Relaxed crystal structures

La2MgTiO6 (P21/c), relaxed in r2SCAN+U:
{"group": "P2_1/n", "cell": {"a": 5.561, "b": 5.59, "c": 7.869, "beta": 89.92}, "sites": [["Ti", "2a", 0, 0, 0], ["Mg", "2d", 0, 0, 0.5], ["La", "4e", 0.5069, 0.968, 0.2495], ["O", "4e", 0.078, 0.0175, 0.243], ["O", "4e", 0.7231, 0.2089, 0.0407], ["O", "4e", 0.2083, 0.2787, 0.9577]]}

Sr2HfTiO6 (P21/c), relaxed in r2SCAN+U:
{"group": "P2_1/n", "cell": {"a": 5.67, "b": 5.656, "c": 7.984, "beta": 89.92}, "sites": [["Ti", "2a", 0, 0, 0], ["Hf", "2d", 0, 0, 0.5], ["Sr", "4e", 0.5032, 0.9877, 0.2504], ["O", "4e", 0.0533, 0.0053, 0.2435], ["O", "4e", 0.739, 0.226, 0.0278], ["O", "4e", 0.2255, 0.2619, 0.9722]]}

SrLaAlTiO6 (R3), relaxed in r2SCAN+U:
{"group": "R3", "cell": {"a": 5.447, "c": 13.295}, "sites": [["Ti", "3a", 0, 0, 0], ["Al", "3a", 0, 0, 0.5005], ["Sr", "3a", 0, 0, 0.2505], ["La", "3a", 0, 0, 0.75], ["O", "9b", 0.525, 0.9957, 0.2498], ["O", "9b", 0.4651, 0.0042, 0.7518]]}

SrLaScTiO6 (Pc), relaxed in r2SCAN+U:
{"group": "Pn", "cell": {"a": 5.622, "b": 5.651, "c": 7.951, "beta": 89.86}, "sites": [["Ti", "2a", 0, 0.2516, 0], ["Sc", "2a", 0.0003, 0.2531, 0.5008], ["La", "2a", 0.5074, 0.2166, 0.2504], ["Sr", "2a", 0.4951, 0.2737, 0.7503], ["O", "2a", 0.0802, 0.2627, 0.2434], ["O", "2a", 0.9378, 0.2321, 0.7592], ["O", "2a", 0.7213, 0.4558, 0.0417], ["O", "2a", 0.2665, 0.0326, 0.967], ["O", "2a", 0.2035, 0.5299, 0.9607], ["O", "2a", 0.782, 0.9814, 0.0372]]}

Ba2HfTiO6 (Fm-3m), relaxed in r2SCAN+U:
{"group": "Fm-3m", "cell": {"a": 8.167}, "sites": [["Ti", "4a", 0, 0, 0], ["Hf", "4b", 0.5, 0.5, 0.5], ["Ba", "8c", 0.25, 0.25, 0.25], ["O", "24e", 0.2438, 0, 0]]}

Ba2HfTiO6 (Fm-3m), relaxed in r2SCANh:
{"group": "Fm-3m", "cell": {"a": 8.146}, "sites": [["Ti", "4a", 0, 0, 0], ["Hf", "4b", 0.5, 0.5, 0.5], ["Ba", "8c", 0.25, 0.25, 0.25], ["O", "24e", 0.2434, 0, 0]]}

Ca2HfTiO6 (P21/c), relaxed in r2SCAN+U:
{"group": "P2_1/n", "cell": {"a": 5.461, "b": 5.602, "c": 7.801, "beta": 89.8}, "sites": [["Ti", "2a", 0, 0, 0], ["Hf", "2d", 0, 0, 0.5], ["Ca", "4e", 0.5117, 0.9521, 0.2502], ["O", "4e", 0.0919, 0.0291, 0.243], ["O", "4e", 0.7108, 0.1991, 0.0479], ["O", "4e", 0.1966, 0.2885, 0.951]]}

Mg2HfTiO6 (R3), relaxed in r2SCAN+U:
{"group": "R3", "cell": {"a": 5.185, "c": 13.97}, "sites": [["Ti", "3a", 0, 0, 0.145], ["Hf", "3a", 0, 0, 0.8574], ["Mg", "3a", 0, 0, 0.3537], ["Mg", "3a", 0, 0, 0.6439], ["O", "9b", 0.2944, -0.0023, 0.2472], ["O", "9b", 0.6777, 0.9728, 0.752]]}

Li4HfTiO6 (C2), relaxed in r2SCAN+U:
{"group": "C2", "cell": {"a": 5.215, "b": 9.042, "c": 5.131, "beta": 109.58}, "sites": [["Ti", "2a", 0, 0.167, 0], ["Hf", "2a", 0, 0.832, 0], ["Li", "2a", 0, 0.4983, 0], ["Li", "2b", 0, 0.0185, 0.5], ["Li", "2b", 0, 0.6491, 0.5], ["Li", "2b", 0, 0.3346, 0.5], ["O", "4c", 0.2225, 0.004, 0.2351], ["O", "4c", 0.2413, 0.3159, 0.2294], ["O", "4c", 0.2629, 0.6709, 0.2291]]}

Ca2HfTiO6 (R3), relaxed in r2SCAN+U:
{"group": "R3", "cell": {"a": 5.417, "c": 15.111}, "sites": [["Ti", "3a", 0, 0, 0.15], ["Hf", "3a", 0, 0, 0.8492], ["Ca", "3a", 0, 0, 0.3612], ["Ca", "3a", 0, 0, 0.6368], ["O", "9b", 0.3049, 0.0318, 0.241], ["O", "9b", 0.6696, 0.9416, 0.7567]]}
